Relaxed surfaces of FeB2O4 (Pbcn)

Miller indices refer to the conventional cell with roughly a = 11.2 Å, b = 4.2 Å, c = 5.8 Å. A slab's termination, or an adsorbate's site, needn't be the most stable one. Unless it was free, the lattice is the bulk crystal's, which may come from another functional.

A (101) slab (24 B, 12 Fe and 48 O atoms), relaxed in r2SCAN:
84
Lattice="4.3356 0 0 0 12.7986 0 0 0 29.0048" pbc="T T F"
O 1.337 7.391 7.126
B 2.679 7.666 7.367
O 3.155 8.898 7.421
O 3.493 6.514 7.616
O 1.312 3.201 7.704
B 0.541 6.59 7.89
B 0.844 2.065 8.197
O 3.796 1.878 8.331
Fe 2.533 4.523 8.258
Fe 3.338 10.42 8.475
B 2.995 0.788 8.608
O 1.62 0.988 8.665
O 1.032 5.831 8.887
O 3.454 12.346 8.893
O 0.839 10.464 9.536
O 2.667 9.163 10.146
B 1.276 9.321 10.086
O 3.021 4.416 10.183
Fe 0.523 12.227 10.432
O 0.495 8.278 10.521
B 3.459 8.151 10.704
B 3.493 3.345 10.817
Fe 1.416 5.657 10.769
O 0.542 3.243 10.999
B 1.333 2.148 11.319
O 2.964 7.099 11.345
O 2.709 2.337 11.365
O 0.837 0.939 11.612
O 3.472 11.778 12.047
O 1.613 10.414 12.521
B 2.993 10.613 12.507
O 1.236 5.547 12.714
O 3.781 9.563 12.962
B 0.826 9.447 13.126
Fe 3.795 0.549 13.191
Fe 2.728 6.921 13.273
B 0.757 4.508 13.404
O 3.711 4.404 13.562
O 1.295 8.403 13.822
B 2.927 3.326 13.947
O 1.545 3.526 13.995
O 3.418 2.134 14.298
O 0.912 0.286 14.705
O 2.784 11.693 15.007
B 1.403 11.893 15.056
O 3.036 6.815 15.183
O 0.618 10.815 15.44
B 3.572 10.712 15.6
Fe 1.605 8.298 15.733
Fe 0.534 1.872 15.811
B 3.506 5.77 15.878
O 0.551 5.654 16.042
O 3.094 9.674 16.292
B 1.338 4.604 16.497
O 2.718 4.803 16.482
O 0.859 3.439 16.957
O 3.495 1.479 17.393
O 1.624 0.082 17.641
B 3 0.27 17.687
O 1.371 8.118 17.661
O 3.791 11.975 18.009
Fe 2.915 9.563 18.237
B 0.84 11.874 18.19
B 0.876 7.066 18.303
O 3.84 6.939 18.484
Fe 3.813 2.988 18.574
O 1.312 10.803 18.825
B 3.059 5.896 18.92
O 1.667 6.054 18.862
O 3.496 4.752 19.468
O 0.882 2.871 20.112
O 3.303 9.388 20.119
O 2.716 1.431 20.345
B 1.34 1.631 20.401
Fe 0.994 4.796 20.531
O 0.54 0.542 20.681
Fe 1.804 10.696 20.749
B 3.492 0.355 20.813
B 3.793 8.626 21.115
O 3.024 12.016 21.306
O 0.841 8.701 21.389
O 1.177 6.317 21.587
B 1.654 7.549 21.638
O 2.998 7.821 21.874

A (001) slab (16 B, 8 Fe and 32 O atoms), relaxed in r2SCAN with the first 16 atoms held:
56
Lattice="4.3356 0 0 0 11.4601 0 0 0 25.0535" pbc="T T F"
Fe 2.77 0 11.102
Fe 0.602 5.73 11.102
O 3.773 2.38 11.967
O 1.605 3.35 11.967
B 0.817 2.214 12.091
B 2.985 3.516 12.091
O 1.297 0.982 12.285
O 3.465 4.748 12.285
O 0.87 6.712 12.768
O 3.038 10.478 12.768
B 1.351 7.944 12.963
B 3.519 9.246 12.963
O 2.73 8.11 13.086
O 0.562 9.08 13.086
Fe 1.565 0 13.951
Fe 3.733 5.73 13.951
O 1.793 6.692 7.228
B 2.272 7.917 7.2
O 3.677 8.088 7.232
O 1.509 9.102 7.232
B 0.104 9.273 7.2
O 3.961 10.498 7.228
Fe 0.238 6.256 8.249
Fe 2.406 10.934 8.249
O 0.534 2.401 9.037
O 2.701 3.33 9.037
B 3.507 2.221 9.152
B 1.339 3.509 9.152
O 3.034 0.967 9.397
O 0.866 4.763 9.397
O 3.524 6.733 9.884
O 1.356 10.458 9.884
B 3.061 7.945 10.178
B 0.893 9.245 10.178
O 1.682 8.11 10.323
O 3.849 9.08 10.323
O 0.486 2.38 14.731
O 2.654 3.35 14.731
B 3.443 2.215 14.876
B 1.275 3.515 14.876
O 2.98 1.002 15.169
O 0.812 4.728 15.169
O 3.47 6.698 15.657
O 1.302 10.493 15.657
B 2.997 7.951 15.901
B 0.829 9.239 15.901
O 1.634 8.131 16.016
O 3.802 9.06 16.016
Fe 1.931 0.526 16.804
Fe 4.098 5.204 16.804
O 0.375 0.962 17.826
O 2.826 2.358 17.822
O 0.659 3.372 17.822
O 2.543 4.768 17.826
B 4.232 2.187 17.853
B 2.064 3.543 17.853
